Relaxed point defects in Zn2GaSe3Br (Pm)

Each is one defect in a periodic cell, named by the atoms that it adds and removes. Nearby atoms may have rearranged, and its site needn't be the most stable one. Unless it was free, the lattice is the bulk crystal's, which may come from another functional.

Se in place of one Zn atom (Br8Ga8Se25Zn15, charge +2), relaxed in r2SCAN+rVV10:
56
Lattice="6.7266 -7.7839 6.4274 6.7266 7.7839 6.4274 -6.8513 -7.7839 6.4877" pbc="T T T"
Se 2.213 0.009 3.016
Se 5.505 -5.805 5.381
Se 5.502 5.797 5.376
Se -1.226 -5.836 5.469
Se 5.571 -1.954 5.463
Se -1.253 -1.94 5.456
Se 5.57 1.95 5.461
Se 2.153 -3.88 5.618
Se 2.202 0 5.786
Ga -3.371 -5.846 6.426
Zn -0.185 -7.786 6.476
Ga 3.402 -5.845 6.493
Zn -0.223 -3.86 6.48
Zn 6.571 -3.926 6.463
Zn 6.599 -0.002 6.472
Zn 6.572 3.922 6.461
Ga 3.481 -2.016 6.551
Ga 3.482 2.016 6.553
Br 6.345 -7.811 8.759
Se -3.216 -9.674 8.913
Se 3.494 -9.736 8.854
Br -0.096 -7.783 8.894
Se -3.21 -5.884 8.911
Se 3.5 -5.823 8.856
Br -0.153 -3.954 8.9
Br 6.724 -3.997 8.886
Se 3.508 -1.963 8.913
Br 6.71 -0.005 8.886
Se 3.509 1.968 8.916
Br 6.721 3.975 8.885
Zn 2.246 -7.777 9.488
Zn 2.2 -3.904 9.493
Zn 9.025 -3.833 9.526
Zn 2.243 0.003 9.487
Zn 9.057 0.006 9.456
Zn 9.022 3.838 9.528
Se 5.475 -5.847 11.884
Se 5.5 -1.953 11.898
Se 2.098 -7.783 12.048
Se 8.88 -3.906 12.045
Se 8.889 0.001 12.01
Se 2.085 -11.685 12.068
Se 2.085 -3.88 12.067
Se 2.058 0.001 12.083
Zn 13.184 -0.005 12.746
Ga 3.344 -9.724 12.946
Zn 6.419 -7.785 12.947
Ga 3.344 -5.839 12.945
Zn 6.505 -3.928 12.91
Ga 3.354 -1.935 12.855
Ga 10.127 -1.938 12.917
Se 3.486 -9.745 15.313
Se 3.488 -5.813 15.312
Br 6.572 -3.826 15.329
Br 6.628 -7.784 15.356
Zn 8.926 -3.877 15.925

Se in place of one Ga atom (Br8Ga7Se25Zn16, charge +1), relaxed in r2SCAN+rVV10:
56
Lattice="6.7266 -7.7839 6.4274 6.7266 7.7839 6.4274 -6.8513 -7.7839 6.4877" pbc="T T T"
Br 0.016 0.046 2.449
Zn 2.339 -0.029 3.057
Se 5.542 -5.837 5.447
Se 5.509 -1.947 5.422
Se 5.514 5.843 5.423
Se -1.261 -1.939 5.451
Se 5.492 1.947 5.452
Se -1.261 -5.84 5.602
Se 2.133 -3.906 5.58
Se 2.154 0.009 5.592
Zn 6.546 -0.009 6.438
Zn 6.546 3.903 6.437
Zn 6.528 -7.8 6.464
Ga 3.406 -5.837 6.498
Zn 6.53 -3.87 6.456
Zn -0.18 -3.78 6.543
Ga 3.384 -1.956 6.486
Ga 3.382 1.948 6.543
Se -3.444 -5.838 6.573
Se 3.53 -9.72 8.841
Se 3.531 -1.956 8.844
Se -3.252 -9.745 8.895
Br -0.08 -7.806 8.936
Se 3.54 -5.838 8.856
Br -0.079 -3.873 8.936
Br 6.742 -3.936 8.871
Br 6.671 0.001 8.867
Se 3.473 1.946 8.908
Br 6.672 3.893 8.866
Se -3.097 -5.838 8.985
Zn 2.211 -0.038 9.449
Zn 9.016 0.004 9.436
Zn 9.015 3.887 9.439
Zn 2.278 -7.775 9.501
Zn 2.279 -3.901 9.502
Zn 9.064 -3.863 9.482
Se 5.458 -5.838 11.875
Se 5.464 -1.954 11.879
Se 1.996 -11.405 11.982
Se 2.071 -7.733 12.048
Se 2.072 -3.942 12.049
Se 8.881 -3.899 12.019
Se 1.994 -0.268 11.987
Se 8.859 0.015 12.004
Zn 6.5 -7.767 12.88
Zn 6.499 -3.908 12.88
Ga 10.112 -1.933 12.91
Ga 3.343 -9.631 12.96
Ga 3.343 -5.838 12.963
Ga 3.342 -2.044 12.961
Zn 6.548 -0.113 12.971
Se 3.476 -9.716 15.321
Br 6.601 -7.776 15.3
Se 3.451 -5.837 15.33
Br 6.601 -3.904 15.299
Zn 8.937 -3.852 15.873

Zn in place of one Ga atom (Br8Ga7Se24Zn17, charge -1), relaxed in r2SCAN+rVV10:
56
Lattice="6.7266 -7.7839 6.4274 6.7266 7.7839 6.4274 -6.8513 -7.7839 6.4877" pbc="T T T"
Br -0.038 -0.017 2.436
Zn 2.316 0.041 3.016
Se -1.208 -5.836 5.44
Se 5.545 -5.838 5.448
Se 5.528 -1.937 5.449
Se 5.528 5.832 5.448
Se -1.261 -1.95 5.488
Se 5.525 1.948 5.469
Se 2.165 -3.884 5.599
Se 2.139 -0.005 5.598
Zn 6.6 -3.882 6.429
Zn 6.572 0.004 6.444
Zn 6.571 3.892 6.446
Zn -0.237 -7.744 6.461
Zn -3.346 -5.837 6.546
Ga 3.414 -5.835 6.491
Zn -0.24 -3.928 6.465
Ga 3.399 -1.936 6.503
Ga 3.379 1.946 6.506
Se -3.303 -9.729 8.881
Se 3.504 -9.734 8.863
Br -0.099 -7.789 8.898
Se -3.259 -5.839 8.932
Se 3.504 -5.838 8.859
Br -0.101 -3.889 8.901
Br 6.688 -3.874 8.863
Se 3.504 -1.944 8.865
Br 6.686 0.003 8.866
Se 3.48 1.946 8.868
Br 6.685 3.889 8.868
Zn 9.042 -3.936 9.442
Zn 2.234 -7.786 9.486
Zn 2.233 -3.89 9.489
Zn 2.229 -0.01 9.546
Zn 9.024 -0.01 9.472
Zn 9.023 3.898 9.472
Se 5.476 -5.836 11.915
Se 5.464 -1.939 11.915
Se 2.08 -11.658 12.046
Se 2.092 -7.772 12.045
Se 2.092 -3.903 12.046
Se 8.867 -3.888 12.026
Se 2.081 -0.017 12.046
Se 8.895 -0.004 12.026
Ga 3.311 -9.753 12.938
Zn 6.501 -7.796 12.911
Zn 6.501 -3.875 12.908
Ga 10.125 -1.954 12.928
Ga 3.31 -1.921 12.939
Zn 13.328 -0.009 12.856
Ga 3.338 -5.837 12.957
Se 3.425 -9.734 15.307
Br 6.617 -7.787 15.33
Se 3.434 -5.84 15.323
Br 6.617 -3.89 15.328
Zn 8.955 -3.883 15.972

Ga in place of one Zn atom (Br8Ga9Se24Zn15, charge +1), loosely relaxed in r2SCAN+rVV10:
56
Lattice="6.7266 -7.7839 6.4274 6.7266 7.7839 6.4274 -6.8513 -7.7839 6.4877" pbc="T T T"
Br -0.023 0.001 2.368
Zn 2.362 0.001 3.073
Se 5.531 -1.955 5.439
Se 5.529 1.957 5.439
Se 5.555 -5.857 5.474
Se -1.275 -5.847 5.479
Se -1.245 -1.948 5.471
Se 5.556 5.858 5.471
Se 2.158 -3.904 5.602
Se 2.149 -0.001 5.602
Zn 6.565 0.002 6.44
Zn -0.242 -7.782 6.503
Ga 3.356 -5.853 6.521
Zn -0.23 -3.901 6.483
Zn 6.605 -3.852 6.469
Ga 3.407 -1.952 6.509
Ga 3.404 1.954 6.507
Zn 6.603 3.854 6.47
Ga -3.388 -5.797 6.554
Se -3.282 -9.746 8.911
Se 3.515 -9.723 8.874
Br -0.107 -7.785 8.918
Se -3.281 -5.821 8.91
Se 3.517 -5.843 8.873
Br -0.105 -3.9 8.906
Br 6.674 -3.908 8.88
Se 3.511 -1.945 8.873
Br 6.676 0 8.865
Se 3.511 1.945 8.871
Br 6.676 3.91 8.882
Zn 2.216 0.001 9.424
Zn 9.015 0.001 9.431
Zn 2.229 -7.782 9.51
Zn 2.234 -3.891 9.481
Zn 9.013 -3.876 9.47
Zn 9.015 3.876 9.47
Se 5.481 -5.833 11.899
Se 5.453 -1.935 11.904
Se 2.095 -11.661 12.05
Se 8.885 -3.876 12.028
Se 2.08 -0.001 12.049
Se 8.865 0 12.009
Se 2.094 -7.785 12.059
Se 2.095 -3.903 12.05
Ga 13.338 0.001 12.832
Zn 6.492 -7.782 12.908
Zn 6.497 -3.879 12.911
Ga 10.085 -1.928 12.948
Ga 3.354 -9.719 12.961
Ga 3.352 -5.848 12.959
Ga 3.341 -1.985 12.981
Se 3.446 -9.731 15.328
Br 6.602 -7.786 15.335
Se 3.448 -5.837 15.326
Br 6.622 -3.887 15.334
Zn 8.961 -3.893 15.907
